Relaxed surfaces of TaBr3I (C2/m)

Miller indices refer to the conventional cell with roughly a = 12.9 Å, b = 7.3 Å, c = 8.9 Å, beta = 133.9°. A slab's termination, or an adsorbate's site, needn't be the most stable one. Unless it was free, the lattice is the bulk crystal's, which may come from another functional.

A (20-1) slab (18 Br, 6 I and 6 Ta atoms), relaxed in r2SCAN+rVV10:
30
Lattice="7.2863 0 0 3.6432 6.2946 0 0 0 31.6705" pbc="T T F"
Br 1.886 2.196 7.252
Br 5.4 2.196 7.252
Br 7.286 5.383 8.034
I 3.643 5.488 8.092
Ta 2.129 0.769 9.246
Ta 5.157 0.769 9.246
I 7.286 2.333 10.395
Br 3.643 2.431 10.479
Br 5.519 5.627 11.237
Br 9.054 5.627 11.237
Br 1.765 2.949 13.846
Br 5.521 2.949 13.846
Br 3.643 6.14 14.607
I 7.286 6.241 14.685
Ta 1.513 1.512 15.835
Ta 5.774 1.512 15.835
I 3.643 3.078 16.986
Br 7.286 3.179 17.063
Br 1.765 0.076 17.825
Br 5.521 0.076 17.825
Br 5.411 3.693 20.434
Br 9.162 3.693 20.434
Br 3.643 0.593 21.191
I 7.286 0.691 21.276
Ta 2.129 2.256 22.425
Ta 5.157 2.256 22.425
I 7.286 3.831 23.579
Br 3.643 3.936 23.637
Br 1.886 0.829 24.418
Br 5.4 0.829 24.418

A (20-1) slab (18 Br, 6 I and 6 Ta atoms), relaxed in r2SCAN+rVV10:
30
Lattice="7.2863 0 0 3.6432 6.4714 0 0 0 30.7498" pbc="T T F"
Br 5.401 5.208 6.863
Br 9.171 5.208 6.863
Br 7.286 1.867 7.609
I 3.643 1.769 7.667
Ta 1.514 0.191 8.835
Ta 5.772 0.191 8.835
I 7.286 5.099 10.003
Br 3.643 5.007 10.085
Br 1.767 1.659 10.801
Br 5.52 1.659 10.801
Br 5.521 4.259 13.417
Br 9.052 4.259 13.417
Br 3.643 0.918 14.122
I 7.286 0.823 14.198
Ta 5.773 5.736 15.375
Ta 8.799 5.736 15.375
Br 7.286 4.082 16.628
I 3.643 4.177 16.552
Br 1.878 0.741 17.333
Br 5.408 0.741 17.333
Br 5.41 3.342 19.949
Br 9.163 3.342 19.949
I 7.286 6.373 20.746
Br 3.643 6.465 20.665
Ta 5.157 4.809 21.915
Ta 9.415 4.809 21.915
Br 3.643 3.134 23.141
I 7.286 3.231 23.083
Br 5.401 6.263 23.887
Br 9.171 6.263 23.887

A (20-1) slab (24 Br, 8 I and 8 Ta atoms), relaxed in r2SCAN+rVV10 with the first 12 atoms held:
40
Lattice="7.2863 0 0 3.6432 6.2946 0 0 0 38.0976" pbc="T T F"
Ta 1.507 1.512 15.835
Ta 5.779 1.512 15.835
I 3.643 3.049 16.982
Br 7.286 3.159 17.067
Br 1.764 0.058 17.793
Br 5.523 0.058 17.793
Br 5.407 3.723 20.304
Br 9.166 3.723 20.304
Br 3.643 0.621 21.031
I 7.286 0.732 21.116
Ta 2.136 2.268 22.262
Ta 5.151 2.268 22.262
Br 1.887 2.209 7.25
Br 5.4 2.209 7.25
Br 7.286 5.398 8.033
I 3.643 5.503 8.092
Ta 2.13 0.784 9.245
Ta 5.157 0.784 9.245
I 7.286 2.349 10.394
Br 3.643 2.447 10.478
Br 5.52 5.641 11.235
Br 9.053 5.641 11.235
Br 1.764 2.955 13.849
Br 5.522 2.955 13.849
Br 3.643 6.146 14.593
I 7.286 6.247 14.669
I 7.286 3.829 23.429
Br 3.643 3.929 23.505
Br 1.879 0.826 24.249
Br 5.407 0.826 24.249
Br 5.52 4.434 26.862
Br 9.053 4.434 26.862
Br 7.286 1.334 27.619
I 3.643 1.432 27.704
Ta 5.773 2.997 28.853
Ta 8.8 2.997 28.853
I 3.643 4.572 30.006
Br 7.286 4.677 30.064
Br 1.756 1.571 30.847
Br 5.53 1.571 30.847
